Relaxed structures from a DFT study of an O vacancy near the interface of HfO2 on Si(001)

They can include metastable forms and reference structures, such as a clean host or a free molecule. Learned potentials proposed many of the starting structures, and made any amorphous part.

A periodic cell (H8Hf78O179Si208), relaxed in HSE06:
473
Lattice="10.8885 10.8885 0 -10.8885 10.8885 0 -0.3885 -0.5417 31.6355" pbc="T T T"
O 1.342 9.356 0.185
O 1.344 20.242 0.18
O 1.188 4.137 0.31
O 1.188 15.026 0.308
Si -3.244 8.395 0.401
Si 7.643 8.394 0.399
Si 0.171 10.482 0.408
Si 5.377 10.723 0.449
Si 0.171 21.367 0.398
Si -5.505 10.728 0.452
Si 2.407 3.072 0.558
Si 2.406 13.96 0.558
Si -0.018 5.186 0.663
Si 2.4 8.225 0.711
Si -5.048 15.856 0.737
Si 5.838 15.857 0.736
Si -0.017 16.075 0.662
Si 2.403 19.114 0.708
Si -3.436 14.071 0.771
Si 7.449 14.071 0.769
Si 1.238 1.311 1.684
Si -1.552 9.483 1.704
Si 9.337 9.484 1.699
Si 1.238 12.202 1.69
Si -1.58 4.032 1.943
Si 3.98 4.102 1.936
Si -4.189 6.798 1.9
Si 6.7 6.798 1.901
Si -6.95 9.511 1.888
Si 3.937 9.509 1.891
Si -4.343 12.23 1.876
Si 6.542 12.229 1.871
Si -1.578 14.923 1.944
Si 3.979 14.99 1.936
Si 1.143 6.747 1.977
Si 1.144 17.637 1.975
Si -2.863 10.87 3.129
Si 8.024 10.87 3.125
Si -0.155 2.603 3.154
Si -5.601 8.127 3.236
Si 5.288 8.126 3.238
Si -0.256 8.155 3.211
Si -8.334 10.907 3.185
Si 2.554 10.908 3.189
Si -0.155 13.494 3.158
Si -0.256 19.044 3.209
Si 2.593 5.442 3.279
Si -2.837 5.477 3.304
Si -5.668 13.552 3.3
Si 5.22 13.551 3.299
Si 2.592 16.331 3.279
Si -2.836 16.366 3.306
Si 1.197 4.016 4.533
Si -4.216 9.515 4.533
Si 1.161 9.524 4.525
Si 6.672 9.516 4.532
Si 9.363 12.194 4.549
Si 1.198 14.905 4.536
Si 1.161 20.414 4.522
Si 3.916 6.807 4.629
Si -7.014 12.208 4.637
Si -1.525 12.194 4.552
Si 3.875 12.208 4.639
Si -4.257 14.957 4.581
Si 6.631 14.956 4.58
Si 3.916 17.697 4.628
Si -1.504 6.808 4.662
Si -1.503 17.698 4.662
Si -0.127 5.398 5.93
Si 2.52 8.17 5.925
Si -5.594 10.846 5.922
Si 5.295 10.846 5.923
Si -0.184 10.851 5.932
Si 10.704 10.851 5.93
Si -2.881 13.579 5.911
Si 8.007 13.579 5.909
Si -0.127 16.288 5.931
Si 2.521 19.059 5.923
Si 2.525 2.698 5.961
Si 5.272 5.418 5.958
Si -2.9 8.171 5.954
Si 7.988 8.172 5.954
Si 2.526 13.586 5.963
Si 5.272 16.306 5.957
Si 1.164 1.332 7.292
Si -1.518 4.052 7.266
Si 3.902 4.057 7.314
Si -4.255 6.796 7.292
Si 1.204 6.773 7.305
Si 6.633 6.797 7.292
Si -6.976 9.501 7.273
Si -1.535 9.506 7.318
Si 3.912 9.501 7.274
Si 9.354 9.507 7.317
Si -4.246 12.22 7.286
Si 1.164 12.219 7.293
Si 6.643 12.221 7.286
Si -1.518 14.941 7.267
Si 3.904 14.947 7.314
Si 1.206 17.663 7.304
Si -0.178 2.702 8.648
Si -2.873 5.428 8.613
Si -5.634 8.136 8.644
Si 5.253 8.136 8.645
Si -8.337 10.865 8.618
Si 2.551 10.863 8.621
Si -0.179 13.589 8.648
Si -2.875 16.316 8.612
Si 2.557 5.421 8.687
Si -0.177 8.128 8.661
Si -2.9 10.865 8.675
Si 7.99 10.866 8.674
Si -5.612 13.575 8.655
Si 5.278 13.576 8.656
Si 2.558 16.311 8.686
Si -0.176 19.018 8.66
Si -1.529 1.354 10.011
Si 1.177 4.046 10.029
Si -4.231 4.084 9.97
Si -6.955 6.779 10.036
Si -1.535 6.756 10.018
Si 3.931 6.779 10.035
Si -9.677 9.503 9.982
Si -4.289 9.493 10.014
Si 1.209 9.499 9.986
Si 6.599 9.495 10.012
Si -7.002 12.211 10.001
Si -1.53 12.241 10.011
Si 3.886 12.212 9.999
Si 1.179 14.934 10.026
Si -4.233 14.971 9.969
Si -1.534 17.645 10.014
Si -0.135 -0.008 11.331
Si -2.874 2.753 11.342
Si 7.944 8.091 11.346
Si -0.138 10.878 11.333
Si -2.876 13.64 11.34
Si 2.54 2.675 11.385
Si -5.585 5.398 11.374
Si -0.169 5.41 11.401
Si 5.301 5.397 11.371
Si -2.946 8.09 11.351
Si 2.556 8.148 11.366
Si -8.33 8.154 11.361
Si -5.665 10.853 11.373
Si 5.222 10.854 11.371
Si 2.54 13.563 11.383
Si -0.168 16.299 11.395
Si -1.541 9.491 12.58
Si 9.351 9.492 12.573
Si -4.311 12.316 12.615
Si 6.576 12.318 12.612
Si 3.931 4.03 12.71
Si 1.239 6.762 12.725
Si 3.933 14.917 12.709
Si 1.239 17.656 12.713
Si 1.19 1.325 12.782
Si -1.526 4.062 12.788
Si -4.265 6.732 12.796
Si 6.624 6.733 12.788
Si -7.009 9.488 12.78
Si 3.877 9.489 12.777
Si 1.19 12.211 12.779
Si -1.524 14.949 12.779
Si -2.911 10.93 13.801
Si 7.98 10.931 13.79
Si -0.205 8.145 13.948
Si -0.201 19.036 13.942
Si 2.641 5.397 14.097
Si -5.673 8.087 14.132
Si 5.217 8.087 14.122
Si -5.622 13.588 14.116
Si 5.266 13.583 14.118
Si 2.641 16.295 14.08
Si -0.13 2.725 14.161
Si -2.896 5.373 14.196
Si -8.351 10.86 14.182
Si 2.536 10.858 14.181
Si -0.131 13.613 14.153
Si -2.89 16.266 14.184
Si -4.227 9.603 15.15
Si 6.67 9.598 15.135
Si -1.656 1.319 15.278
Si -1.65 12.208 15.283
Si -1.43 6.772 15.402
Si -9.774 9.418 15.411
Si 1.11 9.42 15.413
Si -1.426 17.662 15.392
Si 1.299 4.082 15.527
Si -6.933 12.201 15.542
Si 3.957 12.194 15.542
Si 1.301 14.98 15.499
Si -4.302 4.026 15.585
Si -6.97 6.716 15.614
Si 3.924 6.725 15.612
Si -4.292 14.921 15.571
Si -2.79 8.353 16.424
Si 8.103 8.352 16.417
Si 10.317 10.601 16.537
Si 1.983 7.616 16.63
Si -0.574 10.597 16.551
Si 1.979 18.501 16.631
Si 0.327 5.869 16.709
Si -5.352 10.9 16.743
Si 5.543 10.877 16.733
Si 0.325 16.752 16.698
Si -3.209 13.192 16.751
Si 7.673 13.18 16.756
Si 2.926 2.964 16.897
Si 2.904 13.851 16.872
Si 5.154 5.214 17.076
Si 5.135 16.089 17.093
O -1.725 9.491 17.191
O 9.169 9.494 17.183
O -3.924 7.67 17.323
O 6.976 7.669 17.322
O -4.259 12.02 17.291
O 6.629 11.999 17.295
O 4.038 4.039 17.522
O 4.023 14.904 17.543
H -2.516 2.829 17.947
H -2.515 13.734 17.944
O -0.298 0.426 17.997
H 2.186 8.047 18.03
O 4.994 9.907 17.951
O -5.914 9.962 17.979
O -0.305 11.303 18.013
H 2.183 18.93 18.033
O -0.028 5.429 18.219
O -0.041 16.301 18.204
O -8.441 13.21 18.334
O 2.336 13.198 18.255
O 5.748 5.746 18.507
O -5.165 5.756 18.516
Hf -4.911 8.002 19.037
Hf 5.975 8.003 19.031
Hf -1.672 10.233 19.305
Hf 9.225 10.23 19.289
Hf 0.996 1.393 19.44
O -3.173 8.972 19.411
O 7.72 8.976 19.41
Hf 0.993 12.282 19.448
O -9.218 10.31 19.515
O 1.673 10.298 19.535
O -6.971 7.897 19.578
O 3.908 7.891 19.565
Hf -7.233 9.975 19.717
Hf 3.677 10.001 19.702
O -0.314 2.835 19.761
O -0.318 13.723 19.78
O -2.313 6.137 19.86
O -2.815 11.775 19.888
O 8.085 11.774 19.887
O 4.333 11.949 19.946
Hf -0.787 15.736 19.949
O -2.317 17.03 19.855
Hf -0.772 4.853 19.965
O -4.994 13.796 20.029
O 5.974 13.899 20.05
Hf -6.999 14.028 20.214
Hf 3.947 14.056 20.226
O -0.785 8.75 20.308
O -0.78 19.638 20.286
Hf -4.074 15.844 20.433
O 2.464 4.569 20.504
Hf -4.055 4.949 20.457
O 2.489 15.451 20.49
O 5.488 9.72 20.61
O -5.414 9.775 20.617
O -2.414 14.645 20.599
O -2.378 3.768 20.655
O -4.373 7.122 20.736
O 6.519 7.108 20.726
O -0.393 0.381 20.76
O -0.404 11.267 20.767
Hf -4.668 11.801 20.794
Hf 6.248 11.771 20.784
O 2.08 1.991 21.044
O 4.81 5.037 21.027
Hf 3.331 6.612 21.127
O 2.089 12.867 21.052
O 4.818 15.947 21.062
Hf 3.339 17.501 21.146
Hf -2.509 7.848 21.176
Hf -2.504 18.733 21.169
Hf -1.677 2.004 21.377
Hf -1.689 12.892 21.361
Hf -10.053 9.572 21.471
Hf 0.851 9.578 21.469
O 0.335 16.158 21.526
O 0.331 5.275 21.551
O 1.517 7.645 21.571
O -7.967 10.069 21.612
O 2.944 10.07 21.625
O 1.512 18.529 21.568
O -3.266 9.868 21.894
O 7.605 9.895 21.889
O -3.57 12.837 22.193
O 7.316 12.813 22.192
O 4.041 13.77 22.248
Hf 1.662 3.818 22.302
O -6.47 7.686 22.318
O 4.427 7.661 22.311
O -6.884 13.808 22.258
Hf 1.652 14.697 22.276
O -1.752 6.36 22.427
O -1.756 17.227 22.415
O -3.986 4.937 22.502
O -0.233 13.708 22.546
O -3.995 15.83 22.478
O -0.22 2.814 22.553
O 5.237 11.352 22.644
O -5.619 11.369 22.671
Hf -7.656 11.777 22.67
Hf 3.188 11.751 22.74
Hf -5.181 9.118 22.764
Hf 5.694 9.107 22.754
O -0.734 19.603 22.813
O 3.04 5.46 22.931
O -0.696 8.739 22.852
O 3.037 16.332 22.93
Hf 0.159 6.769 23.001
Hf 0.153 17.645 22.989
O 7.414 7.958 23.232
Hf -5.877 15.431 23.215
Hf 5.016 15.421 23.23
O -3.473 7.958 23.255
O -9.848 10.594 23.277
O 1.082 10.65 23.251
O -1.658 11.646 23.393
O 9.236 11.645 23.387
O 2.037 2.228 23.651
Hf -2.267 9.752 23.721
Hf 8.613 9.754 23.709
O 2.03 13.147 23.665
Hf -3.047 6.007 24.027
Hf -3.051 16.892 24.016
Hf 0.22 1.465 24.081
O 0.875 5.047 24.062
Hf -4.109 12.382 24.099
Hf 0.204 12.369 24.079
Hf 6.773 12.375 24.101
O 0.866 15.929 24.051
O 1.635 7.735 24.346
O 1.628 18.612 24.334
O -4.2 10.356 24.436
O 6.677 10.353 24.426
O -4.929 14.133 24.395
O 5.966 14.128 24.411
O -5.147 5.988 24.521
O 5.742 5.991 24.515
O -7.563 10.617 24.451
O 3.307 10.633 24.49
O -0.948 6.647 24.844
O -5.895 8.581 24.753
O 4.976 8.584 24.754
O -0.953 17.534 24.832
Hf 2.621 6.005 24.95
Hf 2.612 16.886 24.944
O 3.664 4.255 25.08
O 3.669 15.14 25.084
O -2.333 4.416 25.225
Hf -9.213 9.589 25.227
O -2.34 15.304 25.219
Hf 1.662 9.583 25.263
O 0.255 2.854 25.533
O 0.25 13.744 25.537
O -5.752 12.223 25.601
O 5.131 12.217 25.602
O -2.018 9.604 25.709
O 8.867 9.611 25.696
Hf -0.363 4.798 25.771
O -10.128 11.297 25.791
O 0.731 11.293 25.783
O -2.897 12.402 25.769
O 7.989 12.399 25.764
Hf -0.371 15.687 25.765
O -3.225 17.935 25.834
O -3.227 7.036 25.853
Hf -6.097 10.272 25.876
Hf 4.791 10.266 25.893
Hf -5.201 7.252 26.108
Hf 5.691 7.252 26.103
Hf -6.496 13.893 26.386
Hf 4.394 13.89 26.394
O 1.422 5.664 26.547
O -7.227 6.832 26.484
O 3.67 6.832 26.492
O 1.416 16.544 26.541
Hf -1.464 7.767 26.574
Hf -1.458 18.661 26.56
O 0.355 8.716 26.731
O 0.354 19.608 26.713
O -7.82 9.496 26.764
O 3.062 9.491 26.781
Hf -3.072 3.282 26.863
O -4.935 4.17 26.908
Hf -3.074 14.171 26.865
O -4.936 15.06 26.905
O -4.658 9.185 27.05
O 6.232 9.184 27.048
O 2.53 2.696 27.34
Hf -2.862 10.749 27.313
Hf 8.033 10.748 27.31
O 2.527 13.579 27.341
Hf 0.505 1.825 27.353
O -1.09 3.384 27.359
Hf 0.497 12.712 27.355
O -1.094 14.276 27.358
O -0.976 5.986 27.515
O -0.98 16.879 27.508
O -1.044 0.492 27.854
O -6.371 11.2 27.94
O 4.517 11.192 27.946
O -1.049 11.38 27.862
O -3.758 12.583 28.035
O 7.129 12.578 28.031
O -4.772 6.724 28.127
Hf 2.347 6.656 28.12
O 6.125 6.724 28.12
Hf 2.341 17.536 28.111
O -1.969 8.898 28.215
O 8.921 8.9 28.203
O -9.436 11.103 28.548
O 1.449 11.103 28.546
O -3.05 4.317 28.742
O 3.692 5.279 28.683
Hf -0.057 9.722 28.692
O -3.05 15.21 28.743
O 3.688 16.16 28.675
Hf -0.051 20.607 28.679
Hf -7.753 9.922 28.771
Hf 3.134 9.924 28.795
O -6.14 13.829 28.777
O 4.749 13.823 28.776
Hf -5.024 4.873 28.892
Hf -5.025 15.763 28.892
Hf -0.774 4.62 29.026
O -9.229 8.449 28.972
O 1.658 8.455 28.989
Hf -0.78 15.512 29.022
O 0.554 2.972 29.085
O 0.548 13.86 29.084
Hf 2.527 3.611 29.161
O 1.223 5.356 29.186
Hf -4.516 8.477 29.181
Hf 6.372 8.473 29.179
O -3.933 10.434 29.18
O 6.956 10.43 29.18
Hf 2.522 14.495 29.161
O 1.219 16.242 29.183
O -6.49 8.465 29.268
O 4.395 8.454 29.26
Hf -5.234 12.041 29.276
Hf 5.659 12.039 29.277
O -3.399 7.374 30.511
O 7.488 7.374 30.509
O -0.654 10.237 30.525
O 10.237 10.229 30.514
O -6.406 10.891 30.678
O 4.469 10.877 30.67
O -5.509 4.841 30.811
O -8.113 13.33 30.762
O 2.773 13.325 30.761
O -5.503 15.732 30.812
O -1.098 5.104 30.92
H -3.61 13.187 30.931
H 7.274 13.188 30.928
O -1.098 15.993 30.919
H 2.662 7.008 31.192
H 2.665 17.894 31.19
O -4.782 9.036 31.618
O 6.101 9.032 31.615
